Relaxed structures: F-43m BeTe(110) on Cc Ga2Se3(010)

2 cells of BeTe(110) on 1 of Ga2Se3(010), with [1-12] along [001]; the film is strained by −2.6% and −4.0% in the plane and +2.2% along its normal. The learned potential PET-MAD placed the film on the substrate, for up to three pairs of terminations. DFT then relaxed up to 6 Å on each side of the interface, with the rest of the substrate held and the rest of the film rigid, and the same atoms of each slab alone.

The interface (20 Be, 16 Ga, 24 Se and 20 Te atoms), relaxed in r2SCAN+rVV10:
80
Lattice="6.6577 0 0 -2.1419 6.3271 0 0 0 56" pbc="T T F"
Se 2.2 5.337 7.013
Se 0.116 2.292 7.165
Ga 6.29 0.073 7.62
Se 3.291 2.235 8.998
Ga 5.602 2.98 9.101
Ga 1.281 6.078 9.081
Se -1.085 5.409 9.286
Ga 2.27 3.164 11.024
Se 0.042 2.112 11.115
Se 2.345 5.493 11.097
Se 3.365 2.11 12.958
Ga 5.58 3.166 13.022
Se -0.95 5.497 12.978
Se 2.21 5.426 14.84
Ga 4.553 6.135 14.915
Ga 2.296 2.971 14.987
Se -0.048 2.263 15.062
Ga 3.322 0.002 16.88
Se 3.45 2.333 16.924
Se -1.035 5.274 16.944
Se 0.121 2.333 18.811
Se 2.294 5.274 18.791
Ga 6.651 0.002 18.855
Se 3.281 2.263 20.673
Ga 5.624 2.971 20.748
Ga 1.225 6.135 20.82
Se -1.119 5.426 20.895
Ga 2.251 3.166 22.713
Se 0.036 2.11 22.777
Se 2.379 5.497 22.757
Se -0.949 5.512 24.636
Se 3.366 2.128 24.65
Ga -1.066 3.186 24.68
Se 2.234 5.452 26.468
Ga 2.255 3.02 26.645
Ga -2.054 6.12 26.617
Se -0.053 2.262 26.709
Ga 1.163 6.2 28.538
Se 3.507 2.275 28.561
Se -1.032 5.246 28.614
Te 0.078 2.195 30.411
Be 2.344 2.834 30.434
Be -1.925 6.174 30.458
Te 2.473 5.268 30.571
Te 3.498 2.145 32.486
Be -0.868 2.883 32.49
Te -0.912 5.291 32.501
Be 1.327 6.09 32.566
Te 0.161 2.137 34.549
Be 2.418 2.901 34.533
Be -1.971 6.078 34.539
Te 2.427 5.297 34.555
Te 3.49 2.137 36.575
Be -0.907 2.908 36.576
Te -0.91 5.301 36.575
Be 1.351 6.072 36.576
Te 0.161 2.137 38.614
Be 2.422 2.908 38.616
Te 2.419 5.301 38.614
Be -1.978 6.072 38.616
Te 3.49 2.137 40.654
Be -0.907 2.908 40.655
Te -0.91 5.301 40.654
Be 1.351 6.072 40.655
Te 0.161 2.137 42.694
Be 2.422 2.908 42.695
Te 2.419 5.301 42.694
Be -1.978 6.072 42.695
Te 3.479 2.147 44.738
Be -0.918 2.919 44.698
Te -0.92 5.31 44.738
Be 1.339 6.083 44.698
Te 0.158 2.146 46.722
Te 2.415 5.31 46.722
Be 2.434 2.906 46.837
Be -1.965 6.069 46.837
Be 3.141 0.002 48.313
Be 5.399 3.165 48.313
Te 3.371 2.226 48.991
Te -1.029 5.39 48.991

The strained slab of F-43m BeTe(110) alone (20 Be and 20 Te atoms), relaxed in r2SCAN+rVV10:
40
Lattice="6.6577 0 0 -2.1419 6.3271 0 0 0 32" pbc="T T F"
Te 0.045 2.217 6.642
Te 2.303 5.379 6.644
Be 2.075 3.154 7.323
Be 4.332 6.319 7.322
Be -0.893 2.897 8.796
Be 1.365 6.059 8.797
Te 3.488 2.136 8.913
Te -0.912 5.301 8.912
Te 0.151 2.138 10.896
Be 2.413 2.908 10.937
Te 2.41 5.301 10.897
Be -1.986 6.073 10.937
Te 3.49 2.129 12.941
Be -0.907 2.9 12.943
Te -0.91 5.293 12.941
Be 1.351 6.064 12.943
Te 0.161 2.129 14.981
Be 2.422 2.9 14.982
Te 2.419 5.293 14.981
Be -1.978 6.064 14.982
Te 3.49 2.129 17.02
Be -0.907 2.9 17.022
Te -0.91 5.293 17.02
Be 1.351 6.064 17.022
Te 0.161 2.129 19.06
Be 2.422 2.9 19.062
Te 2.419 5.293 19.06
Be -1.978 6.064 19.062
Te 3.48 2.139 21.105
Be -0.918 2.911 21.064
Te -0.92 5.303 21.105
Be 1.34 6.075 21.064
Te 0.158 2.138 23.089
Te 2.416 5.302 23.089
Be 2.435 2.898 23.204
Be -1.965 6.061 23.204
Be 5.399 3.158 24.679
Be 0.999 6.321 24.679
Te 3.371 2.218 25.358
Te -1.028 5.382 25.358
